Relaxed structures from a DFT study of C on Si's site next to a vacancy of Si in SiO2 (P3221)

They can include metastable forms, forms that only their symmetry keeps from distorting, and reference structures, such as a clean host or a free molecule. Many lattices were held, and may come from another functional. Learned potentials proposed many of the starting structures, and made any amorphous part.

A supercell with the defect (1 C, 96 O and 46 Si atoms, charge -3, net moment 1 μB), relaxed in HSE06:
143
Lattice="-12.2981 4.2602 0 -2.4596 -12.7805 0 7.3788 4.2602 10.8321" pbc="T T T"
Si -6.032 -10.47 0.012
Si -8.493 2.213 0.036
Si -11.006 -2.029 0.123
O -4.589 -1.939 0.531
O -4.553 -10.234 0.602
O -11.972 -5.899 0.593
O -9.459 -1.816 0.567
O -11.98 2.408 0.622
O -7.043 -6.045 0.718
O -7.055 2.542 0.679
O -9.548 -6.88 1.002
O -2.097 -10.965 1.136
O -7.025 -2.646 1.098
O -2.14 -2.559 1.175
O -9.513 1.811 1.219
O -4.56 1.96 1.242
O -4.498 -6.862 1.325
O -11.858 -2.29 1.453
Si -10.958 -6.554 1.679
Si -8.459 -2.318 1.737
Si -3.538 -10.636 1.778
Si -5.913 -6.558 1.833
Si -3.607 -2.265 1.769
Si -10.986 2.026 1.837
Si -6.038 2.087 1.848
O -11.612 -7.893 2.283
O -6.481 0.64 2.408
O -6.676 -7.854 2.53
O -8.99 -3.656 2.455
O -1.608 0.8 2.497
O 0.867 -3.564 2.597
O -4.135 -3.527 2.588
O -3.554 -0.962 2.733
O -8.359 -1.137 2.828
O -3.378 -9.461 2.852
O -1.377 -7.671 2.88
O -10.761 -5.55 2.908
O 1.296 -1.038 2.922
Si -0.057 -6.749 2.983
O -6.002 -5.386 3.02
O -6.078 3.169 3.043
Si -10.012 -4.274 3.545
Si -7.47 0.007 3.519
Si -2.686 0.151 3.501
Si -9.995 4.314 3.536
Si -7.604 -8.44 3.669
Si -2.539 -8.4 3.718
Si -5.06 -4.278 3.677
O -0.39 -5.388 3.761
O -11.176 -3.213 3.821
Si 0.145 -3.882 4.037
O -8.407 1.171 4.102
O -3.662 1.303 4.078
O -1.176 -2.912 4.181
O -8.567 -7.309 4.305
O 1.411 1.175 4.267
O -3.565 -7.372 4.394
O -6.02 -3.171 4.375
O -8.967 3.671 4.592
O -6.594 -0.627 4.71
O -9.173 -4.794 4.827
O -4.068 -4.85 4.827
O -1.923 -0.469 4.77
O -1.798 -9.197 4.918
O -4.255 3.712 4.881
O 1.059 -3.57 5.285
Si -8.488 2.284 5.274
Si -1.313 -1.833 5.385
Si -3.687 2.286 5.363
Si -8.617 -6.179 5.455
Si -3.544 -6.213 5.515
Si -6.239 -2.01 5.465
Si 1.233 2.21 5.497
O -7.015 2.494 5.913
O -2.213 2.452 5.989
O -2.075 -6.052 6.131
O 2.363 -6.063 6.089
O -7.141 -5.998 6.093
O 0.068 -1.491 6.11
O 2.661 2.459 6.178
O -4.869 -1.721 6.264
O -7.398 -2.432 6.481
O -2.348 -2.413 6.484
O 2.843 -2.391 6.458
O -4.628 1.646 6.51
O 0.194 1.638 6.601
O -7.134 6.089 6.628
O -4.624 -6.649 6.651
Si 1.218 -2.527 6.744
O 0.462 -7.021 6.835
Si -6.086 1.971 7.121
Si -6.108 -6.483 7.24
Si -8.858 -2.223 7.193
Si -1.264 1.97 7.208
Si -0.994 -6.587 7.264
Si -3.728 -2.245 7.267
Si 3.703 1.956 7.299
O 0.752 -3.747 7.717
O 3.251 0.513 7.831
O -6.664 0.632 7.796
O -1.737 -7.915 7.886
O -4.143 -3.683 7.866
O -1.882 0.676 7.932
O -4.094 4.903 7.911
O 3.156 -7.884 7.968
O 1.394 -1.396 8.123
O -5.952 3.135 8.222
O -1.189 3.143 8.309
O -6.092 -5.362 8.406
O -1.101 -5.449 8.444
O 3.703 -5.358 8.361
O -3.593 -1.2 8.493
O 3.777 3.031 8.5
Si 2.289 -0.331 8.849
Si -0.095 -4.29 8.938
Si -5.069 -4.293 9.033
Si -7.619 0.021 8.958
Si -5.054 4.204 9.013
Si -0.149 4.163 9.01
Si 2.243 -8.566 9.093
Si -2.676 -0.042 9.141
O 3.724 -3.03 9.511
O -0.976 -3.113 9.609
O -5.934 -3.118 9.702
O 1.416 0.786 9.662
O -6.004 5.322 9.672
O -1.017 5.238 9.847
O 1.33 -7.49 9.864
O -3.656 0.988 9.915
O 3.33 -0.897 10
O 0.807 3.34 10.015
O -4.118 -4.986 10.129
O 0.876 -4.889 10.089
O -6.654 -0.619 10.089
C 4.143 -1.93 10.165
O -1.618 -0.647 10.194
O -4.135 3.536 10.158
O 5.708 3.563 10.193
O 5.212 -1.846 10.709
Si 1.35 1.995 10.715
Si -1.044 -2.042 10.805
Si -6.049 -1.932 10.785
Si 6.226 2.182 10.83
